Relaxed surfaces of BaGa2Ag4 (I4/mmm)

Miller indices refer to the conventional cell with roughly a = 7.2 Å, c = 5.5 Å. A slab's termination, or an adsorbate's site, needn't be the most stable one. Unless it was free, the lattice is the bulk crystal's, which may come from another functional.

A (211) slab (16 Ag, 4 Ba and 8 Ga atoms), relaxed in r2SCAN with the first 14 atoms held:
28
Lattice="5.8104 0 0 1.7496 8.9549 0 0 0 25.8863" pbc="T T F"
Ag 4.827 7.716 10.692
Ga 1.552 3.467 10.85
Ag 4.457 3.14 11.323
Ba 0 0 11.547
Ag 3.103 5.815 11.771
Ga 6.008 5.488 12.245
Ag 2.733 1.239 12.403
Ag 6.181 2.803 13.483
Ga 4.655 7.509 13.641
Ag 1.75 7.182 14.115
Ba 3.103 4.042 14.339
Ag 4.457 0.902 14.563
Ga 1.552 0.575 15.037
Ag 5.836 5.281 15.195
Ga 5.84 8.007 8.219
Ag 1.351 3.234 8.345
Ba 4.213 4.939 8.257
Ag 2.982 8.217 8.527
Ag 5.184 1.421 8.553
Ga 2.825 1.328 9.635
Ag 1.264 6.037 9.625
Ga 6.089 2.714 16.251
Ag 3.588 6.96 16.262
Ag 3.729 2.621 17.333
Ag 1.871 4.78 17.359
Ag 1.752 0.808 17.541
Ba 6.45 8.058 17.629
Ga 4.823 4.99 17.667

A (110) slab (12 Ag, 3 Ba and 6 Ga atoms), relaxed in r2SCAN with the first 7 atoms held:
21
Lattice="5.6089 0 0 2.8045 5.0888 0 0 0 29.098" pbc="T T F"
Ag 2.804 0 12.989
Ga 1.402 2.544 13.565
Ga 4.207 2.544 13.565
Ag 0 0 14.141
Ba 2.804 0 16.109
Ag 5.609 1.968 16.109
Ag 2.804 3.12 16.109
Ag 0 0 7.869
Ga 1.402 2.544 8.628
Ga 4.207 2.544 8.628
Ag 2.804 0 8.718
Ba 0 0 10.923
Ag 2.804 1.93 11.021
Ag 5.609 3.159 11.021
Ag 0 0 18.287
Ga 1.402 2.544 18.51
Ga 4.207 2.544 18.51
Ag 2.804 0 19.203
Ag 2.804 2.092 20.919
Ag 5.609 2.997 20.919
Ba 0 0 21.801

A (100) slab (16 Ag, 4 Ba and 8 Ga atoms), relaxed in r2SCAN with the first 12 atoms held:
28
Lattice="5.6089 0 0 0 7.1967 0 0 0 30.1933" pbc="T T F"
Ag 0 2.206 12.313
Ag 0 4.99 12.313
Ga 1.402 0 13.705
Ga 4.207 0 13.705
Ba 2.804 3.598 13.705
Ag 0 2.206 15.097
Ag 0 4.99 15.097
Ag 2.804 1.392 15.911
Ag 2.804 5.805 15.911
Ba 0 0 17.303
Ga 1.402 3.598 17.303
Ga 4.207 3.598 17.303
Ag 0 3.629 8.351
Ag 2.804 2.192 8.631
Ag 2.804 5.048 8.653
Ba 0 0.02 9.534
Ga 1.416 3.605 10.528
Ga 4.193 3.605 10.528
Ag 2.804 1.366 11.42
Ag 2.804 5.851 11.436
Ag 2.804 1.613 18.739
Ag 2.804 5.493 18.696
Ag 0 4.645 19.425
Ag 0 1.919 19.936
Ga 1.531 7.009 20.555
Ga 4.078 7.009 20.555
Ba 2.804 3.523 21.506
Ag 0 5.452 22.056

A (321) slab (48 Ag, 12 Ba and 24 Ga atoms), relaxed in r2SCAN with the first 30 atoms held:
84
Lattice="5.8104 0 0 -1.9152 26.5868 0 0 0 27.0829" pbc="T T F"
Ba 0.396 9.076 11.661
Ba -0.562 22.37 11.661
Ga 0.198 3.564 12.131
Ga -0.76 16.858 12.131
Ag 3.129 10.468 12.237
Ag 2.171 23.761 12.237
Ag 1.75 6.054 12.539
Ag 0.792 19.347 12.539
Ag 3.103 3.344 12.663
Ag 2.146 16.637 12.663
Ag 0.766 12.223 12.965
Ag -0.191 25.517 12.965
Ga 4.655 5.833 13.071
Ga 3.697 19.127 13.071
Ba 4.457 0.321 13.541
Ba 3.499 13.614 13.541
Ga 3.301 8.102 14.012
Ga 2.344 21.396 14.012
Ag 1.379 1.712 14.118
Ag 0.422 15.006 14.118
Ag 4.853 10.592 14.42
Ag 3.895 23.885 14.42
Ag 0.396 7.882 14.544
Ag -0.562 21.175 14.544
Ag 4.827 3.468 14.845
Ag 3.87 16.761 14.845
Ga 1.948 10.371 14.952
Ga 0.99 23.665 14.952
Ba 1.75 4.859 15.422
Ba 0.792 18.153 15.422
Ba 2.549 25.949 7.506
Ga 4.711 7.689 8.645
Ga 3.75 21.013 8.63
Ag 1.559 0.511 8.843
Ag 0.246 10.185 8.752
Ag -0.505 23.848 8.774
Ag 1.711 7.715 8.909
Ag 0.689 21.154 8.867
Ag 0.21 13.883 9.011
Ba 3.062 4.497 9.159
Ba 1.928 17.783 9.23
Ga 3.298 9.837 9.498
Ga 2.446 23.189 9.525
Ag 0.233 2.838 9.601
Ag -0.986 16.231 9.702
Ag 3.036 14.176 9.76
Ag 0.068 5.771 10.309
Ga 1.756 11.962 10.316
Ag -0.999 19.132 10.349
Ag 3.956 1.274 10.37
Ag 4.722 11.998 10.524
Ga 1 25.364 10.476
Ag 3.857 25.531 10.637
Ag 3.537 7.474 11.131
Ag 2.534 20.858 11.119
Ga 0.815 14.621 11.445
Ga 1.528 1.28 11.496
Ga 0.618 12.656 15.587
Ga -0.584 25.902 15.638
Ag 4.419 6.461 15.952
Ag 3.506 19.664 15.964
Ag 2.183 14.991 16.446
Ag 3.234 1.937 16.559
Ga -0.77 15.158 16.607
Ag 4 12.662 16.712
Ag 1.229 21.391 16.734
Ga 0.389 1.974 16.767
Ag 2.077 8.164 16.774
Ag 3.005 26.346 17.323
Ag 1.216 24.292 17.381
Ag 1.913 11.098 17.482
Ga 4.658 4.099 17.585
Ga 3.595 17.333 17.558
Ba 4.894 9.439 17.924
Ba 4.112 22.74 17.852
Ag 1.936 0.053 18.072
Ag 0.435 6.221 18.174
Ag 0.586 13.425 18.24
Ag -0.458 19.368 18.216
Ag 1.899 3.75 18.331
Ag 0.735 16.674 18.309
Ga 3.245 6.246 18.438
Ga 2.291 19.509 18.453
Ba 3.492 14.573 19.577
